Relaxed structures from a DFT study of the bcc W(110) / about 10 Å of melt-quenched TaN / bcc W(110) junction

They can include metastable forms and reference structures, such as a clean host or a free molecule. Learned potentials proposed many of the starting structures, and made any amorphous part.

One of the parted halves (N25Ta26W60), relaxed in r2SCAN with the first 24 atoms held:
111
Lattice="8.9633 0 0 -4.4816 9.507 0 0 0 44" pbc="T T F"
W 2.241 0 6.5
W 6.722 0 6.5
W 0 1.584 6.5
W 4.482 1.584 6.5
W 2.241 3.169 6.5
W 6.722 3.169 6.5
W 0 4.753 6.5
W 4.482 4.753 6.5
W -2.241 6.338 6.5
W 2.241 6.338 6.5
W 0 7.922 6.5
W 4.482 7.922 6.5
W 0 0 8.741
W 4.482 0 8.741
W 2.241 1.584 8.741
W 6.722 1.584 8.741
W 0 3.169 8.741
W 4.482 3.169 8.741
W -2.241 4.753 8.741
W 2.241 4.753 8.741
W 0 6.338 8.741
W 4.482 6.338 8.741
W -2.241 7.922 8.741
W 2.241 7.922 8.741
W 0.009 1.589 10.965
W 4.472 1.583 10.977
W 2.238 3.177 10.992
W 6.723 3.182 10.985
W -0.003 4.771 10.996
W 4.486 4.752 10.993
W -2.235 6.339 11.009
W 2.236 6.334 10.987
W -0.004 7.918 10.997
W 4.488 7.909 10.973
W -2.231 9.499 10.985
W 2.239 9.502 10.976
W 6.69 1.591 13.135
W 2.249 1.584 13.21
W -0.013 3.209 13.199
W 4.48 3.18 13.222
W 4.486 6.326 13.249
W 2.246 7.89 13.185
W -4.453 9.483 13.156
W -0.014 9.495 13.242
W -2.243 4.763 13.275
W 2.246 4.765 13.258
W 0.007 6.346 13.308
W -2.222 7.904 13.263
W -0.102 1.572 15.23
W 2.28 9.423 15.282
W 4.563 1.684 15.445
W 2.139 3.206 15.438
W 4.547 7.896 15.41
W 2.254 0.014 15.514
W 6.784 3.156 15.469
W 0.029 4.788 15.544
W 4.458 4.757 15.548
W -2.251 6.347 15.647
W 2.245 6.373 15.649
W -0.035 7.971 15.586
N 1.301 1.555 16.691
N 3.722 3.126 16.801
N 2.931 8.138 16.998
N -1.5 4.164 17.145
Ta -0.002 0.028 17.614
Ta 5.754 0.301 17.628
Ta 0.136 2.932 17.777
Ta 3.032 1.367 17.881
Ta 5.465 3.652 17.933
Ta 4.653 6.583 17.878
Ta 2.588 4.459 18.112
Ta 1.376 6.978 18.136
Ta -1.646 8.183 18.168
Ta -1.27 5.495 18.696
N 5.032 1.851 18.821
N 0.712 5.019 18.897
N -3.695 8.251 19.117
N 1.83 2.631 19.169
N 5.754 5.29 19.209
N 3.124 6.166 19.344
N 1.663 8.771 19.385
N 2.97 0.346 19.71
N -1.097 7.175 20.029
Ta 0.862 0.801 20.102
Ta 6.599 1.315 20.147
Ta 3.6 2.211 20.521
Ta 0.714 3.81 20.619
Ta 3.026 7.84 20.656
Ta 0.01 8.836 20.7
Ta 4.446 5.047 20.77
Ta -3.049 7.457 20.933
N -0.582 2.154 21.02
N 5.436 2.985 21.241
N 2.753 4.015 21.489
N 1.337 7.077 21.542
N 4.669 8.849 21.695
N 6.448 0.122 21.94
N 6.301 5.626 21.904
Ta -1.768 3.788 21.953
Ta -0.689 6.511 21.994
N 0.184 4.616 22.511
Ta -0.434 1.047 22.727
Ta 1.998 5.602 22.782
Ta 5.322 1.608 22.89
Ta 2.298 2.619 22.944
Ta -1.592 9.383 23.084
Ta 1.251 8.245 23.37
N 7.078 2.405 23.46
N 1.265 1.096 23.705
N 4.482 0.143 24.117
N 2.243 6.834 24.199

One of the parted halves (N11Ta10W60), relaxed in r2SCAN with the first 24 atoms held:
81
Lattice="8.9633 0 0 -4.4816 9.507 0 0 0 44" pbc="T T F"
W -0.012 1.384 34.775
W 4.47 1.384 34.775
W 2.229 2.969 34.775
W 6.711 2.969 34.775
W -0.012 4.553 34.775
W 4.47 4.553 34.775
W -2.253 6.138 34.775
W 2.229 6.138 34.775
W -0.012 7.722 34.775
W 4.47 7.722 34.775
W -2.253 9.307 34.775
W 2.229 9.307 34.775
W 2.229 1.384 37.015
W 6.711 1.384 37.015
W -0.012 2.969 37.015
W 4.47 2.969 37.015
W 2.229 4.553 37.015
W 6.711 4.553 37.015
W -0.012 6.138 37.015
W 4.47 6.138 37.015
W -2.253 7.722 37.015
W 2.229 7.722 37.015
W -0.012 9.307 37.015
W 4.47 9.307 37.015
Ta -2.246 6.124 23.667
N -0.252 6.481 24.004
N 4.754 5.992 24.075
N -2.435 8.132 24.301
N -1.966 4.3 24.439
N 3.754 2.904 24.492
N 3.964 9.129 25.02
Ta 4.888 4.333 25.228
Ta -0.057 4.895 25.19
Ta 1.475 0.238 25.418
Ta -0.656 7.804 25.436
Ta 4.871 7.354 25.49
Ta 4.438 1.411 25.638
Ta 2.171 3.119 25.762
Ta 2.22 9.183 25.847
Ta 7.006 2.741 25.865
N -1.38 9.448 26.633
N 0.765 1.656 26.677
N 3.493 4.562 26.653
N 0.954 7.745 26.734
N -0.912 4.442 26.874
W -0.013 6.179 27.819
W 4.48 6.082 27.946
W -2.346 7.801 27.916
W -0.011 2.96 28.017
W 4.469 2.966 27.982
W 4.447 9.396 28.008
W 6.659 1.326 28.114
W 2.357 1.356 28.064
W 2.139 4.583 28.136
W 0.077 9.224 28.097
W 6.592 4.518 28.16
W 2.388 7.688 28.168
W -2.253 6.156 30.242
W 0.002 1.372 30.289
W 4.471 1.383 30.305
W 2.225 2.974 30.29
W 6.704 2.97 30.302
W -0.04 4.567 30.318
W 4.44 4.566 30.312
W 2.222 6.135 30.309
W -0.016 7.7 30.278
W 4.508 7.735 30.284
W -2.239 9.295 30.266
W 2.237 9.298 30.318
W 2.227 1.378 32.53
W 6.713 1.384 32.545
W -0.012 2.966 32.528
W 4.471 2.97 32.525
W 2.225 4.551 32.54
W 6.703 4.557 32.527
W -0.017 6.134 32.526
W 4.474 6.138 32.517
W -2.247 7.717 32.525
W 2.23 7.716 32.535
W -0.015 9.304 32.524
W 4.474 9.305 32.523

One of the parted halves (N11Ta10W60, net moment 0.8 μB), relaxed in r2SCAN with the first 24 atoms held:
81
Lattice="8.9633 0 0 -4.4816 9.507 0 0 0 44" pbc="T T F"
W -0.012 1.384 34.775
W 4.47 1.384 34.775
W 2.229 2.969 34.775
W 6.711 2.969 34.775
W -0.012 4.553 34.775
W 4.47 4.553 34.775
W -2.253 6.138 34.775
W 2.229 6.138 34.775
W -0.012 7.722 34.775
W 4.47 7.722 34.775
W -2.253 9.307 34.775
W 2.229 9.307 34.775
W 2.229 1.384 37.015
W 6.711 1.384 37.015
W -0.012 2.969 37.015
W 4.47 2.969 37.015
W 2.229 4.553 37.015
W 6.711 4.553 37.015
W -0.012 6.138 37.015
W 4.47 6.138 37.015
W -2.253 7.722 37.015
W 2.229 7.722 37.015
W -0.012 9.307 37.015
W 4.47 9.307 37.015
Ta -2.27 6.054 23.655
N -0.279 6.479 23.988
N 4.699 5.957 24.064
N -1.998 4.275 24.43
N 3.72 2.873 24.485
N -2.507 7.924 24.537
N 3.943 9.159 24.961
Ta 4.848 4.289 25.216
Ta -0.055 4.874 25.194
Ta 4.696 7.344 25.432
Ta -0.572 7.848 25.379
Ta 1.468 0.229 25.463
Ta 4.396 1.383 25.64
Ta 2.147 3.108 25.778
Ta 2.215 9.203 25.844
Ta 6.99 2.742 25.86
N 3.482 4.576 26.64
N 0.762 1.644 26.682
N 0.957 7.743 26.73
N -1.413 9.38 26.679
N -0.928 4.445 26.864
W -0.016 6.188 27.802
W 4.477 6.093 27.944
W -2.337 7.8 27.941
W -0.016 2.96 28.008
W 4.469 2.969 27.979
W 4.447 9.399 28.009
W 6.658 1.333 28.121
W 2.359 1.354 28.071
W 2.138 4.588 28.132
W 0.085 9.231 28.105
W 6.587 4.524 28.161
W 2.39 7.691 28.157
W -2.251 6.155 30.243
W 0.002 1.374 30.291
W 4.47 1.383 30.307
W 2.226 2.976 30.288
W 6.703 2.972 30.301
W -0.04 4.569 30.313
W 4.438 4.566 30.31
W 2.223 6.137 30.308
W -0.012 7.7 30.279
W 4.504 7.733 30.285
W -2.243 9.292 30.267
W 2.241 9.3 30.318
W 2.227 1.38 32.532
W 6.713 1.385 32.544
W -0.012 2.968 32.527
W 4.47 2.97 32.526
W 2.225 4.553 32.538
W 6.704 4.557 32.526
W -0.017 6.134 32.526
W 4.475 6.138 32.517
W -2.248 7.717 32.525
W 2.23 7.718 32.535
W -0.015 9.304 32.523
W 4.474 9.306 32.524
